Relaxed point defects in Lu3Zr7Pt6 (Amm2)

Each is one defect in a periodic cell, named by the atoms that it adds and removes. Nearby atoms may have rearranged, and its site needn't be the most stable one. Unless it was free, the lattice is the bulk crystal's, which may come from another functional.

One interstitial H atom (HLu3Pt6Zr7), relaxed in r2SCAN with the lattice free:
17
Lattice="5.4421 0 -0.0013 -0.001 7.2028 4.1714 0 -14.4055 0" pbc="T T T"
H 1.405 -0.008 0.129
Pt 5.421 -7.211 0.736
Zr 2.713 -12.632 1.003
Zr 2.713 -1.79 1.003
Pt 5.407 -11.599 1.621
Pt 5.407 -2.824 1.621
Lu 2.708 -7.211 2.048
Zr 5.398 -0.008 2.04
Pt 2.68 -10.121 2.469
Pt 2.68 -4.302 2.469
Lu 5.395 -9.018 3.088
Lu 5.395 -5.404 3.088
Pt 2.689 -0.008 3.226
Zr 1.333 -2.412 4.14
Zr 4.04 -2.41 4.139
Zr 1.333 2.395 4.14
Zr 4.04 2.393 4.139
